Relaxed crystal structures

Y5Si2 (C2/m), relaxed in r2SCAN:
{"group": "C2/m", "cell": {"a": 12.017, "b": 4.112, "c": 8.291, "beta": 111.47}, "sites": [["Y", "2a", 0, 0, 0], ["Y", "4i", 0.1262, 0, 0.4391], ["Y", "4i", 0.3416, 0, 0.1919], ["Si", "4i", 0.331, 0, 0.7974]]}

Y5Si2 (C2/c), relaxed in r2SCAN:
{"group": "C2/c", "cell": {"a": 15.698, "b": 6.322, "c": 7.758, "beta": 97.46}, "sites": [["Y", "8f", 0.0924, 0.1175, 0.4204], ["Y", "8f", 0.2224, 0.58, 0.3212], ["Y", "4e", 0, 0.6126, 0.25], ["Si", "8f", 0.1046, 0.3119, 0.084]]}

Y5Si2 (P1), relaxed in r2SCAN:
{"group": "P1", "cell": {"a": 8.432, "b": 8.439, "c": 27.65, "alpha": 88.79, "beta": 87.98, "gamma": 60.27}, "sites": [["Y", "1a", 0, 0, 0], ["Y", "1a", 0.0043, 0.9969, 0.2172], ["Y", "1a", 0.0133, 0.2459, 0.8855], ["Y", "1a", 0.0265, 0.0035, 0.7697], ["Y", "1a", 0.0378, 0.2498, 0.6548], ["Y", "1a", 0.0497, 0.0073, 0.5401], ["Y", "1a", 0.0697, 0.2528, 0.4291], ["Y", "1a", 0.1202, 0.6406, 0.2896], ["Y", "1a", 0.2204, 0.2392, 0.2248], ["Y", "1a", 0.2339, 0.7504, 0.1121], ["Y", "1a", 0.2453, 0.2443, 0.0012], ["Y", "1a", 0.2571, 0.7581, 0.8857], ["Y", "1a", 0.2642, 0.9951, 0.328], ["Y", "1a", 0.27, 0.2475, 0.7706], ["Y", "1a", 0.2818, 0.7612, 0.6548], ["Y", "1a", 0.2939, 0.2558, 0.5443], ["Y", "1a", 0.3035, 0.7644, 0.4322], ["Y", "1a", 0.4116, 0.3643, 0.3659], ["Y", "1a", 0.4632, 0.7488, 0.227], ["Y", "1a", 0.4778, 0.9973, 0.1161], ["Y", "1a", 0.4896, 0.7555, 0.0015], ["Y", "1a", 0.5007, 0.002, 0.8865], ["Y", "1a", 0.5138, 0.7597, 0.7708], ["Y", "1a", 0.5223, 0.0089, 0.4378], ["Y", "1a", 0.5268, 0.0058, 0.6563], ["Y", "1a", 0.5406, 0.7603, 0.5441], ["Y", "1a", 0.5566, 0.3325, 0.1816], ["Y", "1a", 0.5712, 0.3291, 0.0609], ["Y", "1a", 0.5831, 0.3372, 0.9443], ["Y", "1a", 0.598, 0.3336, 0.8281], ["Y", "1a", 0.6086, 0.3411, 0.7119], ["Y", "1a", 0.6254, 0.336, 0.5952], ["Y", "1a", 0.6391, 0.3452, 0.474], ["Y", "1a", 0.6507, 0.9977, 0.28], ["Y", "1a", 0.7459, 0.6481, 0.3704], ["Y", "1a", 0.7894, 0.3548, 0.2895], ["Y", "1a", 0.874, 0.0046, 0.3789], ["Y", "1a", 0.8908, 0.6599, 0.1822], ["Y", "1a", 0.903, 0.6691, 0.0611], ["Y", "1a", 0.9181, 0.665, 0.9444], ["Y", "1a", 0.9292, 0.672, 0.8282], ["Y", "1a", 0.9441, 0.6686, 0.712], ["Y", "1a", 0.9542, 0.6765, 0.5954], ["Y", "1a", 0.9676, 0.6702, 0.4749], ["Y", "1a", 0.9859, 0.2462, 0.1114], ["Si", "1a", 0.2312, 0.3938, 0.1197], ["Si", "1a", 0.2444, 0.6065, 0.0023], ["Si", "1a", 0.2574, 0.3957, 0.8858], ["Si", "1a", 0.2697, 0.6098, 0.7705], ["Si", "1a", 0.2827, 0.3992, 0.654], ["Si", "1a", 0.2965, 0.611, 0.5373], ["Si", "1a", 0.6269, 0.6008, 0.1195], ["Si", "1a", 0.6387, 0.9998, 0.0011], ["Si", "1a", 0.6508, 0.6083, 0.8856], ["Si", "1a", 0.664, 0.0038, 0.7693], ["Si", "1a", 0.676, 0.6119, 0.6538], ["Si", "1a", 0.6904, 0.0078, 0.5367], ["Si", "1a", 0.837, 0.9985, 0.1192], ["Si", "1a", 0.8512, 0.3936, 0.0026], ["Si", "1a", 0.863, 0.0018, 0.8869], ["Si", "1a", 0.8763, 0.3973, 0.7707], ["Si", "1a", 0.8885, 0.0053, 0.6553], ["Si", "1a", 0.9006, 0.4033, 0.5369]]}

Y5Si2 (Pmc21), relaxed in r2SCAN:
{"group": "Pmc2_1", "cell": {"a": 15.62, "b": 6.334, "c": 7.747}, "sites": [["Y", "2a", 0, 0.8839, 0.6039], ["Si", "2a", 0, 0.6931, 0.9445], ["Y", "4c", 0.1056, 0.6081, 0.2513], ["Y", "4c", 0.1957, 0.1143, 0.3971], ["Si", "4c", 0.2084, 0.3085, 0.0576], ["Y", "4c", 0.3228, 0.5931, 0.2567], ["Y", "4c", 0.3851, 0.9068, 0.6082], ["Y", "2b", 0.5, 0.3822, 0.468], ["Si", "2b", 0.5, 0.1841, 0.8112]]}

Y5Si2 (C2/m), relaxed in r2SCAN:
{"group": "I2/m", "cell": {"a": 8.713, "b": 5.649, "c": 8.776, "beta": 90.12}, "sites": [["Y", "2a", 0, 0, 0], ["Y", "4i", 0.402, 0, 0.1983], ["Y", "4i", 0.7864, 0, 0.395], ["Si", "4i", 0.0957, 0, 0.3047]]}

Y5Si2 (P21/m), relaxed in r2SCAN:
{"group": "P2_1/m", "cell": {"a": 9.045, "b": 4.034, "c": 11.434, "beta": 108.86}, "sites": [["Y", "2e", 0.0084, 0.25, 0.8701], ["Y", "2e", 0.3482, 0.25, 0.2139], ["Y", "2e", 0.6713, 0.25, 0.5292], ["Y", "2e", 0.3927, 0.25, 0.8875], ["Y", "2e", 0.1173, 0.25, 0.6085], ["Si", "2e", 0.2543, 0.75, 1.0198], ["Si", "2e", 0.8973, 0.75, 0.6567]]}

Y7Si3 (P63mc), relaxed in r2SCAN:
{"group": "P6_3mc", "cell": {"a": 9.965, "c": 6.289}, "sites": [["Y", "2b", "1/3", "2/3", 0.03], ["Y", "6c", 0.121, 0.879, 0.225], ["Y", "6c", 0.5391, 0.4609, 0.0002], ["Si", "6c", 0.8097, 0.1903, 0.2876]]}

Y5Si2 (Pnma), relaxed in r2SCAN:
{"group": "Pnma", "cell": {"a": 6.314, "b": 9.761, "c": 24.906}, "sites": [["Y", "4c", 0.8596, 0.25, 0.1647], ["Y", "8d", 0.3566, 0.07, 0.2072], ["Y", "4c", 0.6333, 0.75, 0.2268], ["Y", "4c", 0.1652, 0.75, 0.1331], ["Y", "8d", 0.6415, 0.941, 0.0917], ["Y", "8d", 0.1392, 0.0603, 0.0582], ["Y", "4c", 0.6458, 0.25, 0.0112], ["Si", "8d", 0.9231, 0.962, 0.1853], ["Si", "4c", 0.429, 0.25, 0.115], ["Si", "4c", 0.918, 0.75, 0.0337]]}

Y5Si2 (C2/m), no spin, relaxed in r2SCAN:
{"group": "C2/m", "cell": {"a": 11.818, "b": 4.145, "c": 8.312, "beta": 111.32}, "sites": [["Y", "2a", 0, 0, 0], ["Y", "4i", 0.1281, 0, 0.4368], ["Y", "4i", 0.346, 0, 0.1939], ["Si", "4i", 0.3299, 0, 0.7979]]}
